Relaxed crystal structures

Cs2TlBiF6 (Fm-3m), relaxed in PBE:
{"group": "Fm-3m", "cell": {"a": 9.971}, "sites": [["Cs", "8c", 0.25, 0.25, 0.25], ["Tl", "4a", 0, 0, 0], ["Bi", "4b", 0.5, 0.5, 0.5], ["F", "24e", 0.2712, 0, 0]]}

Cs2KLuF6 (Fm-3m), relaxed in PBE:
{"group": "Fm-3m", "cell": {"a": 9.54}, "sites": [["Cs", "8c", 0.25, 0.25, 0.25], ["K", "4a", 0, 0, 0], ["Lu", "4b", 0.5, 0.5, 0.5], ["F", "24e", 0.2743, 0, 0]]}

Cs2TlLuF6 (Fm-3m), relaxed in PBE:
{"group": "Fm-3m", "cell": {"a": 9.747}, "sites": [["Cs", "8c", 0.25, 0.25, 0.25], ["Tl", "4a", 0, 0, 0], ["Lu", "4b", 0.5, 0.5, 0.5], ["F", "24e", 0.2793, 0, 0]]}

Cs2TlGaF6 (Fm-3m), relaxed in PBE:
{"group": "Fm-3m", "cell": {"a": 9.343}, "sites": [["Cs", "8c", 0.25, 0.25, 0.25], ["Tl", "4a", 0, 0, 0], ["Ga", "4b", 0.5, 0.5, 0.5], ["F", "24e", 0.2925, 0, 0]]}

Cs2PbZnF6 (Fm-3m), relaxed in PBE:
{"group": "Fm-3m", "cell": {"a": 9.145}, "sites": [["Cs", "8c", 0.25, 0.25, 0.25], ["Pb", "4a", 0, 0, 0], ["Zn", "4b", 0.5, 0.5, 0.5], ["F", "24e", 0.2708, 0, 0]]}

Cs2PbMgF6 (Fm-3m), relaxed in PBE:
{"group": "Fm-3m", "cell": {"a": 9.09}, "sites": [["Cs", "8c", 0.25, 0.25, 0.25], ["Pb", "4a", 0, 0, 0], ["Mg", "4b", 0.5, 0.5, 0.5], ["F", "24e", 0.2736, 0, 0]]}

Cs2PbCdF6 (Fm-3m), relaxed in PBE:
{"group": "Fm-3m", "cell": {"a": 9.451}, "sites": [["Cs", "8c", 0.25, 0.25, 0.25], ["Pb", "4a", 0, 0, 0], ["Cd", "4b", 0.5, 0.5, 0.5], ["F", "24e", 0.2598, 0, 0]]}

Cs2LiLuF6 (Fm-3m), relaxed in PBE:
{"group": "Fm-3m", "cell": {"a": 8.918}, "sites": [["Cs", "8c", 0.25, 0.25, 0.25], ["Li", "4a", 0, 0, 0], ["Lu", "4b", 0.5, 0.5, 0.5], ["F", "24e", 0.2567, 0, 0]]}

Cs2YbMgF6 (Fm-3m), relaxed in PBE:
{"group": "Fm-3m", "cell": {"a": 8.878}, "sites": [["Cs", "8c", 0.25, 0.25, 0.25], ["Yb", "4a", 0, 0, 0], ["Mg", "4b", 0.5, 0.5, 0.5], ["F", "24e", 0.2665, 0, 0]]}

Cs2NaTlF6 (Fm-3m), relaxed in PBE:
{"group": "Fm-3m", "cell": {"a": 9.194}, "sites": [["Cs", "8c", 0.25, 0.25, 0.25], ["Na", "4a", 0, 0, 0], ["Tl", "4b", 0.5, 0.5, 0.5], ["F", "24e", 0.2595, 0, 0]]}
